Relaxed structures: Fd-3m HfMo2(110) on Fm-3m TiN(100)

2 cells of HfMo2(110) on 9 of TiN(100), with [1-12] along [011]; the film is strained by +3.2% and −2.7% in the plane and +0.0% along its normal. The learned potential PET-MAD placed the film on the substrate, for up to three pairs of terminations. DFT then relaxed up to 6 Å on each side of the interface, with the rest of the substrate held and the rest of the film rigid, and the same atoms of each slab alone.

The strained slab of Fd-3m HfMo2(110) alone (20 Hf and 40 Mo atoms), relaxed in r2SCAN+rVV10:
60
Lattice="-8.9787 0 0 -2.9929 -8.9787 0 0 0 25.6" pbc="T T F"
Mo -3.067 -7.994 6.927
Mo -4.455 -6.024 6.963
Mo -5.954 -3.935 6.982
Hf -7.466 -6.544 7.079
Hf -10.504 -5.433 7.057
Hf -1.493 -1.982 7.113
Mo -7.529 -1.469 7.091
Hf -4.547 -1.01 7.114
Mo -8.156 -3.684 8.141
Mo -9.825 -8.265 8.16
Mo -5.288 -8.24 8.231
Mo -3.744 -3.758 8.217
Mo -7.533 -8.245 9.548
Mo -8.999 -5.984 9.528
Mo -1.489 -3.738 9.532
Hf -3.021 -6.564 9.556
Hf -5.993 -5.419 9.554
Hf -6.017 -2.109 9.569
Mo -3.021 -1.508 9.582
Hf -8.995 -0.889 9.561
Mo -9.738 -8.229 10.905
Mo -5.268 -8.236 10.923
Mo -8.264 -3.753 10.897
Mo -3.75 -3.75 10.92
Mo -3.012 -8.233 12.222
Hf -7.502 -6.551 12.221
Mo -4.51 -5.99 12.221
Hf -10.495 -5.427 12.222
Mo -6.005 -3.744 12.222
Hf -1.516 -2.062 12.221
Mo -7.503 -1.501 12.221
Hf -4.51 -0.937 12.222
Mo -9.746 -8.234 13.554
Mo -5.258 -8.233 13.554
Mo -8.251 -3.744 13.554
Mo -3.76 -3.744 13.554
Mo -7.5 -8.234 14.86
Hf -3.015 -6.546 14.881
Mo -8.997 -5.991 14.855
Hf -6 -5.425 14.881
Mo -1.514 -3.745 14.86
Hf -6.008 -2.057 14.881
Mo -3.011 -1.501 14.855
Hf -8.993 -0.935 14.881
Mo -5.278 -8.252 16.194
Mo -9.721 -8.217 16.198
Mo -8.271 -3.762 16.194
Mo -3.735 -3.728 16.198
Mo -3.01 -8.236 17.547
Hf -7.499 -6.544 17.475
Mo -4.505 -5.989 17.549
Hf -10.492 -5.428 17.475
Mo -6.003 -3.746 17.547
Hf -1.513 -2.055 17.475
Mo -7.498 -1.5 17.549
Hf -4.506 -0.939 17.475
Mo -5.293 -8.251 18.639
Mo -9.699 -8.227 18.64
Mo -8.286 -3.762 18.639
Mo -3.713 -3.737 18.64

The interface (20 Hf, 40 Mo, 54 N and 54 Ti atoms), relaxed in r2SCAN+rVV10:
168
Lattice="-8.9787 0 0 -2.9929 -8.9787 0 0 0 38.4" pbc="T T F"
N -8.977 -5.986 6.827
N -5.984 -5.986 6.827
N -2.992 -5.986 6.827
N -8.977 -2.993 6.827
N -5.984 -2.993 6.827
N -2.992 -2.993 6.827
N -8.977 0 6.827
N -5.984 0 6.827
N -2.991 0 6.827
Ti -10.475 -7.485 7.009
Ti -7.482 -7.485 7.009
Ti -4.489 -7.485 7.009
Ti -7.482 -4.492 7.009
Ti -4.489 -4.492 7.009
Ti -1.496 -4.492 7.009
Ti -7.482 -1.499 7.009
Ti -4.489 -1.499 7.009
Ti -1.496 -1.499 7.009
N -10.475 -7.484 8.99
N -7.482 -7.484 8.99
N -4.49 -7.484 8.99
Ti -8.981 -5.988 9.01
Ti -5.988 -5.988 9.01
Ti -2.995 -5.988 9.01
N -7.482 -4.491 8.99
N -4.49 -4.491 8.99
N -1.497 -4.491 8.99
Ti -8.981 -2.995 9.01
Ti -5.988 -2.995 9.01
Ti -2.995 -2.995 9.01
N -7.483 -1.498 8.99
N -4.49 -1.498 8.99
N -1.497 -1.498 8.99
Ti -5.988 -0.002 9.01
Ti -2.995 -0.002 9.01
Ti -0.002 -0.002 9.01
Ti -10.478 -7.482 11.09
Ti -7.485 -7.482 11.09
Ti -4.492 -7.482 11.09
N -8.979 -5.987 11.12
N -5.986 -5.987 11.12
N -2.993 -5.987 11.12
Ti -7.485 -4.49 11.09
Ti -4.492 -4.49 11.09
Ti -1.499 -4.49 11.09
N -8.979 -2.994 11.12
N -5.986 -2.994 11.12
N -2.993 -2.994 11.12
Ti -7.485 -1.497 11.09
Ti -4.492 -1.497 11.09
Ti -1.499 -1.497 11.09
N -5.986 -0.001 11.12
N -2.993 -0.001 11.12
N -0.001 -0.001 11.12
Ti -8.976 -8.97 13.217
Ti -2.998 -8.972 13.213
N -10.476 -7.479 13.204
N -7.485 -7.481 13.219
N -4.492 -7.482 13.202
Ti -8.979 -5.997 13.215
Ti -5.995 -5.993 13.226
Ti -2.979 -5.977 13.221
N -7.487 -4.497 13.215
N -4.486 -4.488 13.216
N -1.5 -4.492 13.222
Ti -8.992 -3.01 13.223
Ti -5.982 -2.997 13.228
Ti -2.998 -2.987 13.222
N -7.487 -1.5 13.179
N -4.492 -1.498 13.214
N -1.5 -1.497 13.209
Ti -3.007 -0.004 13.227
N -6.004 -8.976 15.332
N -3.001 -8.969 15.312
Ti -10.467 -7.463 15.303
Ti -4.491 -7.472 15.326
N -5.991 -5.994 15.338
N -2.984 -5.977 15.349
Ti -7.499 -4.516 15.348
Ti -4.469 -4.505 15.337
N -8.985 -2.996 15.3
N -5.989 -3.011 15.305
Ti -7.498 -1.493 15.274
Ti -4.509 -1.512 15.331
N -5.997 -0.001 15.334
Ti -7.501 -7.475 15.354
N -8.981 -5.988 15.403
Ti -10.464 -4.488 15.356
N -2.994 -3 15.37
Ti -1.508 -1.49 15.352
N -7.512 -1.518 17.242
N -4.504 -7.437 17.321
Ti -9.03 -3.051 17.323
Ti -5.941 -3.083 17.325
Ti -8.995 -8.952 17.41
Ti -2.966 -8.881 17.379
Ti -6.013 -5.992 17.384
Ti -2.922 -5.901 17.442
Ti -3.068 -0.071 17.366
N -10.478 -7.488 17.466
N -7.458 -4.532 17.539
N -4.458 -4.494 17.49
Ti -3.008 -2.945 17.484
N -4.556 -1.545 17.513
N -1.521 -1.44 17.494
N -7.497 -7.531 17.55
Ti -8.999 -6.043 17.632
N -10.448 -4.445 17.555
Mo -7.667 -1.831 19.165
Mo -4.665 -7.382 19.32
Mo -4.235 -4.377 19.68
Mo -5.167 -1.739 19.652
Hf -1.279 -1.025 19.724
Hf -7.215 -7.871 19.861
Hf -7.14 -4.574 19.893
Hf -10.274 -3.974 19.89
Mo -10.056 -8.6 20.143
Mo -2.547 -6.566 20.12
Mo -9.307 -6.385 21.229
Mo -3.381 -2.105 21.202
Mo -4.929 -6.201 21.481
Mo -7.798 -1.916 21.529
Mo -5.607 -8.673 22.549
Hf -11.642 -8.101 22.62
Mo -7.142 -6.366 22.649
Mo -8.601 -4.183 22.65
Hf -5.574 -3.54 22.621
Mo -1.187 -1.987 22.637
Hf -5.536 -0.206 22.608
Hf -2.609 -4.769 22.651
Mo -9.34 -6.41 23.972
Mo -4.867 -6.41 24.021
Mo -7.849 -1.906 23.997
Mo -3.353 -1.909 23.955
Mo -10.093 -8.645 25.302
Hf -7.1 -8.081 25.302
Mo -2.609 -6.399 25.302
Hf -7.099 -4.716 25.301
Mo -4.107 -4.155 25.302
Hf -10.092 -3.592 25.302
Mo -5.602 -1.909 25.302
Hf -1.113 -0.227 25.301
Mo -9.34 -6.397 26.614
Mo -4.868 -6.41 26.618
Mo -7.861 -1.921 26.618
Mo -3.354 -1.908 26.614
Mo -5.607 -8.67 27.949
Hf -11.568 -8.058 27.936
Mo -8.6 -4.181 27.949
Hf -5.582 -3.568 27.936
Mo -7.136 -6.407 27.955
Hf -2.607 -4.727 27.968
Mo -1.151 -1.918 27.955
Hf -5.6 -0.237 27.968
Mo -4.832 -6.424 29.215
Mo -7.825 -1.934 29.215
Mo -9.348 -6.378 29.403
Mo -3.363 -1.889 29.403
Mo -10.079 -8.598 30.525
Hf -7.046 -8.033 30.508
Hf -6.998 -4.671 30.526
Mo -4.093 -4.109 30.525
Hf -10.039 -3.543 30.508
Hf -1.012 -0.182 30.526
Mo -2.497 -6.396 30.612
Mo -5.49 -1.907 30.612
Mo -4.783 -6.407 31.608
Mo -7.776 -1.917 31.608

The strained slab of Fd-3m HfMo2(110) alone (20 Hf and 40 Mo atoms), relaxed in r2SCAN+rVV10:
60
Lattice="-8.9787 0 0 -2.9929 -8.9787 0 0 0 25.92" pbc="T T F"
Mo -4.877 -6.394 6.574
Mo -7.87 -1.904 6.574
Mo -2.581 -6.398 7.628
Mo -5.574 -1.909 7.628
Mo -10.125 -8.61 7.672
Hf -7.093 -8.034 7.747
Mo -4.139 -4.121 7.672
Hf -10.086 -3.545 7.746
Hf -7.065 -4.652 7.759
Hf -1.08 -0.163 7.759
Mo -9.414 -6.431 8.874
Mo -3.428 -1.941 8.874
Mo -4.873 -6.389 9.039
Mo -7.867 -1.9 9.039
Mo -5.625 -8.638 10.305
Hf -11.589 -8.056 10.305
Mo -7.145 -6.391 10.308
Hf -2.611 -4.717 10.276
Mo -8.617 -4.149 10.304
Hf -5.603 -3.566 10.305
Mo -1.159 -1.902 10.308
Hf -5.604 -0.227 10.276
Mo -9.352 -6.385 11.626
Mo -3.366 -1.895 11.626
Mo -4.855 -6.381 11.659
Mo -7.848 -1.891 11.659
Mo -10.107 -8.636 12.963
Hf -7.113 -8.072 12.963
Mo -2.623 -6.39 12.963
Hf -7.112 -4.707 12.962
Mo -4.121 -4.146 12.963
Hf -10.106 -3.583 12.963
Mo -5.616 -1.9 12.963
Hf -1.126 -0.218 12.962
Mo -9.353 -6.388 14.274
Mo -4.881 -6.401 14.279
Mo -7.874 -1.912 14.279
Mo -3.367 -1.899 14.274
Mo -5.621 -8.661 15.61
Hf -11.582 -8.049 15.597
Mo -7.15 -6.398 15.615
Hf -2.621 -4.718 15.629
Mo -8.613 -4.172 15.61
Hf -5.596 -3.56 15.597
Mo -1.164 -1.909 15.615
Hf -5.614 -0.229 15.629
Mo -4.845 -6.415 16.875
Mo -7.838 -1.925 16.875
Mo -9.362 -6.369 17.064
Mo -3.376 -1.88 17.064
Mo -10.092 -8.589 18.186
Hf -7.06 -8.024 18.169
Hf -7.012 -4.662 18.186
Mo -4.106 -4.1 18.186
Hf -10.053 -3.534 18.169
Hf -1.026 -0.173 18.186
Mo -2.51 -6.387 18.273
Mo -5.503 -1.898 18.273
Mo -4.797 -6.398 19.269
Mo -7.79 -1.909 19.269

The interface (20 Hf, 40 Mo, 54 N and 54 Ti atoms), relaxed in r2SCAN+rVV10:
168
Lattice="-8.9787 0 0 -2.9929 -8.9787 0 0 0 38.4" pbc="T T F"
N -8.977 -5.986 7.045
N -5.984 -5.986 7.045
N -2.992 -5.986 7.045
N -8.977 -2.993 7.045
N -5.984 -2.993 7.045
N -2.992 -2.993 7.045
N -8.977 0 7.045
N -5.984 0 7.045
N -2.991 0 7.045
Ti -10.475 -7.485 7.228
Ti -7.482 -7.485 7.228
Ti -4.489 -7.485 7.228
Ti -7.482 -4.492 7.228
Ti -4.489 -4.492 7.228
Ti -1.496 -4.492 7.228
Ti -7.482 -1.499 7.228
Ti -4.489 -1.499 7.228
Ti -1.496 -1.499 7.228
N -10.475 -7.484 9.209
N -7.482 -7.484 9.209
N -4.49 -7.484 9.209
Ti -8.981 -5.988 9.229
Ti -5.988 -5.988 9.229
Ti -2.995 -5.988 9.229
N -7.482 -4.491 9.209
N -4.49 -4.491 9.209
N -1.497 -4.491 9.209
Ti -8.981 -2.995 9.229
Ti -5.988 -2.995 9.229
Ti -2.995 -2.995 9.229
N -7.483 -1.498 9.209
N -4.49 -1.498 9.209
N -1.497 -1.498 9.209
Ti -5.988 -0.002 9.229
Ti -2.995 -0.002 9.229
Ti -0.002 -0.002 9.229
Ti -10.478 -7.482 11.309
Ti -7.485 -7.482 11.309
Ti -4.492 -7.482 11.309
N -8.979 -5.987 11.338
N -5.986 -5.987 11.338
N -2.993 -5.987 11.338
Ti -7.485 -4.49 11.309
Ti -4.492 -4.49 11.309
Ti -1.499 -4.49 11.309
N -8.979 -2.994 11.338
N -5.986 -2.994 11.338
N -2.993 -2.994 11.338
Ti -7.485 -1.497 11.309
Ti -4.492 -1.497 11.309
Ti -1.499 -1.497 11.309
N -5.986 -0.001 11.338
N -2.993 -0.001 11.338
N -0.001 -0.001 11.338
Ti -11.967 -8.973 13.434
N -10.477 -7.487 13.415
N -7.484 -7.485 13.438
N -4.489 -7.484 13.441
Ti -8.989 -6 13.441
Ti -2.99 -5.987 13.437
N -7.484 -4.49 13.408
N -4.49 -4.488 13.405
N -1.499 -4.492 13.405
Ti -5.978 -2.98 13.441
Ti -2.999 -2.992 13.437
N -7.483 -1.494 13.438
N -4.49 -1.492 13.415
N -1.5 -1.495 13.441
Ti -5.987 0 13.443
Ti -3 -0.007 13.434
Ti -5.99 -5.984 13.457
Ti -8.977 -2.995 13.457
Ti -10.495 -7.489 15.525
N -8.981 -5.991 15.54
N -5.987 -5.991 15.545
Ti -7.484 -4.489 15.511
Ti -4.484 -4.505 15.502
Ti -1.505 -4.473 15.502
N -8.98 -2.988 15.545
N -5.986 -2.988 15.54
Ti -4.473 -1.49 15.526
N -2.992 -8.976 15.599
Ti -7.476 -7.504 15.591
Ti -4.491 -7.516 15.606
N -2.996 -5.987 15.556
N -2.993 -2.992 15.557
Ti -7.492 -1.475 15.591
Ti -1.499 -1.464 15.606
N -5.987 0 15.595
N -2.997 -0.004 15.599
N -10.478 -7.47 17.622
N -4.49 -7.472 17.65
Ti -9.068 -5.971 17.6
Ti -5.976 -5.886 17.573
Ti -2.943 -5.931 17.647
N -10.474 -4.495 17.615
N -7.484 -4.489 17.636
N -4.494 -4.483 17.615
Ti -8.991 -3.093 17.573
Ti -5.899 -3.007 17.6
Ti -3.045 -3.047 17.647
N -4.489 -1.509 17.623
N -7.488 -7.462 17.655
N -7.479 -1.517 17.654
N -1.498 -1.507 17.65
Ti -5.987 0 17.731
Ti -11.898 -8.926 17.765
Ti -3.069 -0.052 17.767
Mo -7.693 -7.032 19.639
Mo -7.272 -1.943 19.639
Mo -4.292 -7.157 19.657
Mo -1.693 -1.818 19.658
Mo -10.513 -6.735 20.701
Mo -4.448 -2.238 20.699
Mo -2.991 -4.486 20.753
Mo -8.977 -8.976 20.869
Hf -5.945 -5.029 20.87
Hf -9.017 -3.943 20.872
Hf -6.016 -8.542 21.104
Hf -8.946 -0.431 21.104
Mo -8.254 -6.721 22.209
Mo -3.74 -6.712 22.208
Mo -6.707 -2.251 22.208
Mo -2.242 -2.26 22.21
Hf -10.474 -5.046 23.481
Mo -7.48 -4.485 23.502
Hf -4.487 -3.926 23.48
Mo -4.487 -8.975 23.616
Hf -10.459 -8.385 23.561
Mo -5.986 -6.727 23.557
Mo -8.975 -2.244 23.557
Hf -4.502 -0.586 23.561
Mo -8.229 -6.73 24.869
Mo -3.739 -6.731 24.869
Mo -6.731 -2.241 24.869
Mo -2.243 -2.241 24.869
Mo -8.978 -8.976 26.201
Hf -5.984 -8.413 26.201
Mo -10.473 -6.73 26.201
Hf -5.983 -5.048 26.2
Mo -2.992 -4.487 26.201
Hf -8.977 -3.923 26.201
Mo -4.487 -2.241 26.201
Hf -8.976 -0.558 26.2
Mo -8.212 -6.718 27.503
Mo -3.755 -6.744 27.505
Mo -6.748 -2.255 27.505
Mo -2.226 -2.228 27.503
Hf -10.449 -8.373 28.826
Hf -10.496 -5.08 28.824
Hf -4.464 -3.884 28.826
Hf -4.511 -0.591 28.824
Mo -5.984 -6.733 28.877
Mo -7.479 -4.489 28.874
Mo -8.977 -2.243 28.877
Mo -1.494 0.001 28.874
Mo -3.696 -6.757 30.248
Mo -8.269 -6.707 30.248
Mo -6.689 -2.268 30.248
Mo -2.284 -2.217 30.248
Mo -8.976 -8.978 31.295
Hf -6.051 -8.445 31.325
Hf -5.917 -5.019 31.325
Mo -2.99 -4.488 31.295
Hf -9.044 -3.956 31.325
Hf -8.91 -0.53 31.325
Mo -10.475 -6.727 31.463
Mo -4.489 -2.237 31.463

The strained slab of Fd-3m HfMo2(110) alone (20 Hf and 40 Mo atoms), relaxed in r2SCAN+rVV10:
60
Lattice="-8.9787 0 0 -2.9929 -8.9787 0 0 0 25.6" pbc="T T F"
Mo -8.125 -6.722 6.95
Mo -3.844 -6.739 6.95
Mo -6.836 -2.25 6.95
Mo -2.139 -2.232 6.95
Mo -8.977 -8.973 7.998
Mo -10.473 -6.729 8.019
Mo -2.991 -4.484 7.998
Mo -4.488 -2.24 8.019
Hf -5.983 -8.417 8.136
Hf -5.984 -5.041 8.137
Hf -8.976 -3.928 8.136
Hf -8.977 -0.551 8.137
Mo -8.225 -6.727 9.385
Mo -3.743 -6.73 9.384
Mo -6.736 -2.241 9.384
Mo -2.239 -2.238 9.385
Mo -4.488 -8.973 10.748
Hf -10.467 -8.405 10.701
Mo -5.984 -6.729 10.742
Hf -10.48 -5.052 10.702
Mo -7.48 -4.484 10.748
Hf -4.482 -3.916 10.701
Mo -8.977 -2.24 10.742
Hf -4.494 -0.562 10.702
Mo -8.229 -6.729 12.044
Mo -3.739 -6.729 12.044
Mo -6.732 -2.24 12.044
Mo -2.244 -2.239 12.044
Mo -8.978 -8.974 13.376
Hf -5.985 -8.411 13.377
Mo -10.473 -6.728 13.377
Hf -5.984 -5.046 13.376
Mo -2.992 -4.485 13.376
Hf -8.977 -3.922 13.377
Mo -4.487 -2.239 13.377
Hf -8.976 -0.557 13.376
Mo -8.212 -6.716 14.679
Mo -3.755 -6.742 14.681
Mo -6.748 -2.253 14.681
Mo -2.226 -2.227 14.679
Hf -10.45 -8.372 16.002
Hf -10.497 -5.079 16
Hf -4.464 -3.882 16.002
Hf -4.511 -0.589 16
Mo -4.487 -8.976 16.05
Mo -5.985 -6.731 16.053
Mo -7.48 -4.487 16.05
Mo -8.977 -2.242 16.053
Mo -3.696 -6.755 17.424
Mo -8.27 -6.705 17.424
Mo -6.689 -2.266 17.424
Mo -2.284 -2.215 17.424
Mo -8.976 -8.976 18.471
Hf -6.051 -8.443 18.501
Hf -5.917 -5.018 18.5
Mo -2.99 -4.487 18.471
Hf -9.044 -3.954 18.501
Hf -8.91 -0.528 18.5
Mo -10.475 -6.725 18.639
Mo -4.489 -2.236 18.639
